Relaxed structures from a DFT study of Re on Ru's site at the coherent twin boundary on (10-11) in Ru (P63/mmc)

They can include metastable forms and reference structures, such as a clean host or a free molecule. Learned potentials proposed many of the starting structures, and made any amorphous part.

A guest at one site (ReRu251), relaxed in r2SCAN:
252
Lattice="0 -9.7272 0 9.465 4.8636 0 0 0 37.0777" pbc="T T T"
Ru 0 -4.648 0.805
Ru 2.704 -4.647 0.799
Ru 5.409 -4.648 0.805
Ru 8.113 -4.648 0.803
Ru 1.349 0.22 0.807
Ru 4.06 0.22 0.807
Ru 6.761 0.216 0.803
Re 2.704 -7.265 1.145
Ru 1.347 -2.404 1.148
Ru 4.062 -2.404 1.148
Ru 6.754 -2.403 1.145
Ru 9.461 -2.399 1.139
Ru 5.412 2.464 1.139
Ru 8.12 2.46 1.145
Ru 1.349 -5.775 2.854
Ru 4.06 -5.775 2.854
Ru 6.762 -5.77 2.852
Ru 0.002 -0.907 2.856
Ru 2.704 -0.91 2.852
Ru 5.407 -0.907 2.856
Ru 8.112 -0.906 2.852
Ru 1.355 -8.396 3.204
Ru 0 -3.525 3.199
Ru 2.704 -3.535 3.198
Ru 5.409 -3.525 3.199
Ru 8.114 -3.528 3.199
Ru 4.054 1.331 3.204
Ru 6.76 1.336 3.199
Ru 0.001 -6.906 4.922
Ru 2.704 -6.907 4.923
Ru 5.407 -6.906 4.922
Ru 1.352 -2.043 4.921
Ru 4.057 -2.043 4.921
Ru 6.764 -2.043 4.922
Ru 8.109 2.821 4.922
Ru 1.355 -4.657 5.246
Ru 4.054 -4.657 5.246
Ru 6.759 -4.66 5.243
Ru 9.46 -4.663 5.245
Ru 2.704 0.203 5.24
Ru 5.413 0.2 5.245
Ru 8.114 0.204 5.243
Ru 1.352 -8.035 6.941
Ru 0 -3.17 6.942
Ru 2.704 -3.169 6.942
Ru 5.409 -3.17 6.942
Ru 8.111 -3.17 6.943
Ru 4.057 1.692 6.941
Ru 6.763 1.694 6.943
Ru 0 -5.748 7.333
Ru 2.704 -5.747 7.333
Ru 5.409 -5.748 7.333
Ru 1.352 -0.886 7.333
Ru 4.056 -0.886 7.333
Ru 6.759 -0.884 7.329
Ru 8.114 3.98 7.329
Ru 0 -9.182 9.22
Ru 1.352 -6.943 9.218
Ru 4.056 -6.943 9.218
Ru 1.352 -4.319 9.217
Ru 4.057 -4.319 9.217
Ru 6.762 -4.318 9.217
Ru -0.001 -2.079 9.219
Ru 2.704 -2.079 9.219
Ru 5.409 -2.079 9.219
Ru 8.113 -2.079 9.219
Ru 2.704 0.545 9.219
Ru 5.408 0.545 9.22
Ru 8.112 0.545 9.217
Ru 6.761 2.785 9.219
Ru 0 -5.749 11.105
Ru 2.704 -5.748 11.105
Ru 5.409 -5.749 11.105
Ru 1.352 -0.885 11.105
Ru 4.056 -0.885 11.105
Ru 6.761 -0.885 11.105
Ru 8.112 3.979 11.105
Ru 1.352 -8.034 11.495
Ru 0 -3.171 11.495
Ru 2.704 -3.17 11.495
Ru 5.409 -3.171 11.495
Ru 8.113 -3.17 11.495
Ru 4.057 1.693 11.495
Ru 6.761 1.693 11.495
Ru 0 -9.524 13.194
Ru 1.352 -4.661 13.194
Ru 4.056 -4.661 13.194
Ru 6.761 -4.66 13.194
Ru 2.704 0.203 13.194
Ru 5.408 0.203 13.194
Ru 8.113 0.203 13.194
Ru 0 -6.907 13.515
Ru 2.704 -6.907 13.515
Ru 5.409 -6.907 13.515
Ru 1.352 -2.043 13.515
Ru 4.056 -2.043 13.515
Ru 6.761 -2.043 13.515
Ru 8.113 2.82 13.515
Ru 1.352 -8.393 15.235
Ru 0 -3.529 15.235
Ru 2.704 -3.529 15.235
Ru 5.409 -3.529 15.235
Ru 8.113 -3.529 15.235
Ru 4.056 1.334 15.235
Ru 6.761 1.334 15.235
Ru 1.352 -5.772 15.582
Ru 4.056 -5.772 15.582
Ru 6.761 -5.771 15.582
Ru 0 -0.908 15.582
Ru 2.704 -0.908 15.582
Ru 5.409 -0.908 15.582
Ru 8.113 -0.908 15.582
Ru 0 -7.266 17.289
Ru 2.704 -7.266 17.289
Ru 1.352 -2.403 17.289
Ru 4.056 -2.403 17.289
Ru 6.761 -2.403 17.289
Ru 5.409 2.461 17.289
Ru 8.113 2.461 17.289
Ru 0 -4.647 17.63
Ru 2.704 -4.647 17.63
Ru 5.409 -4.647 17.63
Ru 8.113 -4.647 17.63
Ru 1.352 0.216 17.63
Ru 4.056 0.216 17.63
Ru 6.761 0.216 17.63
Ru 1.352 -6.138 19.343
Ru 4.056 -6.138 19.343
Ru 6.761 -6.138 19.343
Ru 0 -1.274 19.343
Ru 2.704 -1.274 19.343
Ru 5.409 -1.274 19.343
Ru 8.113 -1.274 19.343
Ru 0 -8.382 19.684
Ru 1.352 -3.519 19.684
Ru 4.056 -3.519 19.684
Ru 6.761 -3.519 19.684
Ru 2.704 1.345 19.684
Ru 5.409 1.345 19.684
Ru 8.113 1.345 19.684
Ru 0 -5.014 21.391
Ru 2.704 -5.014 21.391
Ru 5.409 -5.014 21.391
Ru 8.113 -5.014 21.391
Ru 1.352 -0.15 21.391
Ru 4.056 -0.15 21.391
Ru 6.761 -0.15 21.391
Ru 1.352 -7.256 21.737
Ru 4.056 -7.256 21.737
Ru 0 -2.392 21.737
Ru 2.704 -2.392 21.737
Ru 5.409 -2.392 21.737
Ru 8.113 -2.392 21.737
Ru 6.761 2.471 21.737
Ru 0 -8.742 23.458
Ru 1.352 -3.878 23.458
Ru 4.056 -3.878 23.458
Ru 6.761 -3.878 23.458
Ru 2.704 0.985 23.458
Ru 5.409 0.985 23.458
Ru 8.113 0.985 23.458
Ru 0 -6.125 23.779
Ru 2.704 -6.125 23.779
Ru 5.409 -6.125 23.779
Ru 1.352 -1.261 23.779
Ru 4.056 -1.261 23.779
Ru 6.761 -1.261 23.779
Ru 8.113 3.603 23.779
Ru 1.352 -7.615 25.478
Ru 4.057 -7.615 25.478
Ru 0 -2.751 25.478
Ru 2.704 -2.751 25.478
Ru 5.409 -2.751 25.478
Ru 8.113 -2.751 25.478
Ru 6.761 2.113 25.478
Ru 1.352 -5.037 25.868
Ru 4.056 -5.037 25.868
Ru 6.761 -5.037 25.868
Ru 0 -0.173 25.868
Ru 2.704 -0.173 25.868
Ru 5.409 -0.173 25.868
Ru 8.113 -0.173 25.868
Ru 1.352 -8.706 27.754
Ru -0.001 -6.467 27.755
Ru 2.704 -6.466 27.753
Ru 5.409 -6.467 27.755
Ru 0 -3.843 27.754
Ru 2.704 -3.843 27.754
Ru 5.409 -3.843 27.754
Ru 8.113 -3.843 27.754
Ru 1.352 -1.603 27.755
Ru 4.056 -1.603 27.755
Ru 6.761 -1.603 27.754
Ru 4.056 1.021 27.754
Ru 6.761 1.021 27.754
Ru 8.113 3.26 27.754
Ru 1.353 -5.037 29.641
Ru 4.056 -5.037 29.641
Ru 6.761 -5.036 29.641
Ru 0 -0.173 29.641
Ru 2.704 -0.173 29.641
Ru 5.409 -0.173 29.641
Ru 8.113 -0.173 29.641
Ru 1.353 -7.615 30.032
Ru 4.056 -7.615 30.032
Ru 0 -2.751 30.031
Ru 2.704 -2.751 30.03
Ru 5.408 -2.751 30.031
Ru 8.114 -2.75 30.03
Ru 6.76 2.113 30.03
Ru 0 -6.125 31.728
Ru 2.704 -6.125 31.732
Ru 5.408 -6.125 31.728
Ru 1.352 -1.261 31.729
Ru 4.056 -1.261 31.729
Ru 6.761 -1.262 31.73
Ru 8.112 3.602 31.73
Ru -0.001 -8.742 32.05
Ru 5.409 0.985 32.05
Ru 1.352 -3.877 32.051
Ru 4.057 -3.877 32.051
Ru 6.759 -3.879 32.052
Ru 2.704 0.983 32.05
Ru 8.114 0.984 32.052
Ru 1.351 -7.255 33.772
Ru 4.057 -7.255 33.772
Ru 0 -2.392 33.77
Ru 2.704 -2.393 33.774
Ru 5.408 -2.392 33.77
Ru 8.113 -2.391 33.772
Ru 6.76 2.473 33.772
Ru 2.704 -5.013 34.12
Ru 5.411 -5.01 34.114
Ru 8.114 -5.014 34.118
Ru 1.349 -0.154 34.117
Ru 4.059 -0.154 34.117
Ru 6.759 -0.15 34.118
Ru 9.462 -0.146 34.114
Ru -0.001 -8.384 35.825
Ru 1.352 -3.518 35.827
Ru 4.057 -3.518 35.827
Ru 6.761 -3.52 35.825
Ru 2.704 1.348 35.824
Ru 5.409 1.344 35.825
Ru 8.113 1.343 35.825
Ru 1.345 -6.138 36.169
Ru 4.064 -6.138 36.169
Ru 6.759 -6.139 36.167
Ru 0 -1.275 36.162
Ru 2.704 -1.27 36.171
Ru 5.409 -1.275 36.162
Ru 8.115 -1.275 36.167

A guest at one site (ReRu251), relaxed in r2SCAN:
252
Lattice="0 -9.7272 0 9.465 4.8636 0 0 0 37.0777" pbc="T T T"
Ru 8.109 -4.65 0.81
Ru 2.709 -4.646 0.802
Ru 5.402 -4.647 0.804
Re 1.352 0.216 0.804
Ru 4.06 0.213 0.81
Ru 6.768 0.217 0.804
Ru 9.46 0.218 0.802
Ru 2.708 -7.269 1.143
Ru 4.057 -2.402 1.144
Ru 6.761 -2.402 1.147
Ru 9.462 -2.406 1.143
Ru 5.408 2.461 1.147
Ru 8.113 2.462 1.144
Ru 1.352 -2.403 1.151
Ru 1.352 -5.776 2.849
Ru 4.056 -5.771 2.859
Ru 6.762 -5.77 2.853
Ru 2.712 -0.908 2.852
Ru 5.407 -0.907 2.853
Ru 8.113 -0.907 2.859
Ru 9.457 3.955 2.852
Ru 1.352 -8.397 3.201
Ru 0 -3.53 3.199
Ru 2.705 -3.53 3.199
Ru 5.409 -3.528 3.2
Ru 8.112 -3.528 3.201
Ru 4.057 1.336 3.201
Ru 6.76 1.335 3.2
Ru 2.707 -6.903 4.923
Ru 5.407 -6.906 4.922
Ru 1.352 -2.044 4.92
Ru 4.059 -2.047 4.926
Ru 6.762 -2.043 4.922
Ru 9.462 -2.04 4.923
Ru 8.11 2.816 4.926
Ru -0.001 -9.524 5.242
Ru 1.352 -4.66 5.24
Ru 4.056 -4.661 5.244
Ru 6.761 -4.661 5.242
Ru 2.705 0.203 5.242
Ru 5.408 0.202 5.242
Ru 8.113 0.203 5.244
Ru 1.352 -8.031 6.942
Ru 0 -3.172 6.942
Ru 2.705 -3.172 6.942
Ru 5.408 -3.169 6.939
Ru 8.112 -3.171 6.943
Ru 4.057 1.693 6.943
Ru 6.762 1.695 6.939
Ru 0 -5.749 7.333
Ru 2.704 -5.749 7.333
Ru 5.409 -5.747 7.332
Ru 1.352 -0.884 7.33
Ru 4.057 -0.885 7.334
Ru 6.761 -0.883 7.332
Ru 8.113 3.979 7.334
Ru 0 -9.182 9.217
Ru 1.352 -6.943 9.219
Ru 4.057 -6.942 9.218
Ru 1.352 -4.319 9.22
Ru 4.056 -4.319 9.219
Ru 6.762 -4.32 9.22
Ru 0.001 -2.079 9.218
Ru 2.703 -2.079 9.218
Ru 5.409 -2.08 9.218
Ru 8.112 -2.079 9.218
Ru 2.705 0.545 9.217
Ru 5.407 0.544 9.22
Ru 8.113 0.545 9.219
Ru 6.76 2.784 9.218
Ru 0 -5.749 11.105
Ru 2.704 -5.749 11.105
Ru 5.409 -5.749 11.105
Ru 1.352 -0.885 11.105
Ru 4.056 -0.885 11.104
Ru 6.761 -0.886 11.105
Ru 8.113 3.978 11.104
Ru 1.352 -8.034 11.496
Ru 0 -3.17 11.495
Ru 2.704 -3.17 11.495
Ru 5.408 -3.171 11.495
Ru 8.113 -3.171 11.495
Ru 4.056 1.693 11.495
Ru 6.761 1.693 11.495
Ru 0 -9.524 13.194
Ru 1.352 -4.661 13.194
Ru 4.056 -4.661 13.194
Ru 6.761 -4.661 13.194
Ru 2.704 0.203 13.194
Ru 5.408 0.203 13.194
Ru 8.113 0.203 13.194
Ru 0 -6.907 13.515
Ru 2.704 -6.907 13.515
Ru 5.409 -6.907 13.515
Ru 1.352 -2.044 13.515
Ru 4.056 -2.044 13.515
Ru 6.761 -2.044 13.515
Ru 8.113 2.82 13.515
Ru 1.352 -8.393 15.235
Ru 0 -3.529 15.235
Ru 2.704 -3.529 15.235
Ru 5.408 -3.53 15.235
Ru 8.113 -3.529 15.235
Ru 4.056 1.334 15.235
Ru 6.761 1.334 15.235
Ru 1.352 -5.772 15.582
Ru 4.056 -5.772 15.582
Ru 6.761 -5.772 15.582
Ru 0 -0.908 15.582
Ru 2.704 -0.908 15.582
Ru 5.409 -0.908 15.582
Ru 8.113 -0.908 15.582
Ru 0 -7.266 17.289
Ru 2.704 -7.266 17.289
Ru 1.352 -2.403 17.289
Ru 4.056 -2.403 17.289
Ru 6.761 -2.403 17.289
Ru 5.409 2.461 17.289
Ru 8.113 2.461 17.289
Ru 0 -4.647 17.63
Ru 2.704 -4.647 17.63
Ru 5.409 -4.647 17.63
Ru 8.113 -4.647 17.63
Ru 1.352 0.216 17.63
Ru 4.056 0.216 17.63
Ru 6.761 0.216 17.63
Ru 1.352 -6.138 19.343
Ru 4.056 -6.138 19.343
Ru 6.761 -6.138 19.343
Ru 0 -1.274 19.343
Ru 2.704 -1.274 19.343
Ru 5.409 -1.274 19.343
Ru 8.113 -1.274 19.343
Ru 0 -8.382 19.684
Ru 1.352 -3.519 19.684
Ru 4.056 -3.519 19.684
Ru 6.761 -3.519 19.684
Ru 2.704 1.345 19.684
Ru 5.409 1.345 19.684
Ru 8.113 1.345 19.684
Ru 0 -5.013 21.391
Ru 2.704 -5.013 21.391
Ru 5.409 -5.013 21.391
Ru 8.113 -5.013 21.391
Ru 1.352 -0.15 21.391
Ru 4.056 -0.15 21.391
Ru 6.761 -0.15 21.391
Ru 1.352 -7.256 21.737
Ru 4.056 -7.256 21.737
Ru 0 -2.392 21.737
Ru 2.704 -2.392 21.737
Ru 5.409 -2.392 21.737
Ru 8.113 -2.392 21.737
Ru 6.761 2.472 21.737
Ru 0 -8.741 23.458
Ru 1.352 -3.878 23.458
Ru 4.056 -3.878 23.458
Ru 6.761 -3.878 23.458
Ru 2.704 0.986 23.458
Ru 5.409 0.986 23.458
Ru 8.113 0.986 23.458
Ru 0 -6.124 23.779
Ru 2.704 -6.124 23.779
Ru 5.409 -6.124 23.778
Ru 1.352 -1.261 23.778
Ru 4.056 -1.261 23.778
Ru 6.761 -1.261 23.778
Ru 8.113 3.603 23.778
Ru 1.352 -7.614 25.477
Ru 4.057 -7.614 25.477
Ru 0 -2.751 25.477
Ru 2.704 -2.751 25.477
Ru 5.408 -2.751 25.477
Ru 8.113 -2.751 25.477
Ru 6.761 2.113 25.477
Ru 1.352 -5.036 25.867
Ru 4.056 -5.036 25.868
Ru 6.76 -5.036 25.868
Ru 0 -0.173 25.868
Ru 2.704 -0.173 25.868
Ru 5.409 -0.173 25.868
Ru 8.113 -0.172 25.868
Ru 1.352 -8.706 27.754
Ru 0 -6.466 27.754
Ru 2.705 -6.466 27.754
Ru 5.409 -6.466 27.754
Ru 0 -3.842 27.754
Ru 2.704 -3.842 27.754
Ru 5.408 -3.842 27.754
Ru 8.113 -3.843 27.754
Ru 1.352 -1.603 27.754
Ru 4.056 -1.602 27.754
Ru 6.761 -1.602 27.754
Ru 4.057 1.021 27.754
Ru 6.761 1.021 27.754
Ru 8.113 3.261 27.754
Ru 1.352 -5.037 29.64
Ru 4.057 -5.036 29.641
Ru 6.762 -5.036 29.64
Ru 0 -0.173 29.641
Ru 2.705 -0.173 29.641
Ru 5.407 -0.173 29.64
Ru 8.113 -0.173 29.641
Ru 1.352 -7.615 30.031
Ru 4.056 -7.615 30.031
Ru 0 -2.75 30.031
Ru 2.705 -2.75 30.031
Ru 5.409 -2.751 30.031
Ru 8.113 -2.752 30.031
Ru 6.76 2.112 30.031
Ru 0 -6.123 31.729
Ru 2.704 -6.123 31.729
Ru 5.408 -6.126 31.732
Ru 1.352 -1.263 31.729
Ru 4.057 -1.261 31.729
Ru 6.762 -1.262 31.732
Ru 8.112 3.602 31.729
Ru 1.352 -3.879 32.05
Ru 4.057 -3.879 32.05
Ru 6.759 -3.879 32.05
Ru 5.41 0.985 32.05
Ru 8.113 0.985 32.05
Ru 0 -8.741 32.051
Ru 2.704 0.986 32.051
Ru 1.352 -7.255 33.774
Ru 4.061 -7.253 33.769
Ru 0.003 -2.395 33.768
Ru 2.702 -2.395 33.768
Ru 5.407 -2.394 33.771
Ru 8.109 -2.39 33.769
Ru 6.762 2.47 33.771
Ru 0 -5.014 34.118
Ru 2.704 -5.014 34.118
Ru 5.412 -5.014 34.118
Ru 8.114 -5.014 34.118
Ru 4.055 -0.151 34.118
Ru 6.757 -0.15 34.118
Ru 1.352 -0.15 34.117
Ru 0.003 -8.379 35.821
Ru 1.352 -3.514 35.829
Ru 4.057 -3.523 35.827
Ru 6.762 -3.52 35.827
Ru 2.701 1.348 35.821
Ru 5.407 1.344 35.827
Ru 8.112 1.341 35.827
Ru 1.352 -6.135 36.168
Ru 4.055 -6.138 36.165
Ru 6.76 -6.139 36.168
Ru 2.707 -1.271 36.167
Ru 5.41 -1.276 36.168
Ru 8.115 -1.275 36.165
Ru 9.462 3.593 36.167
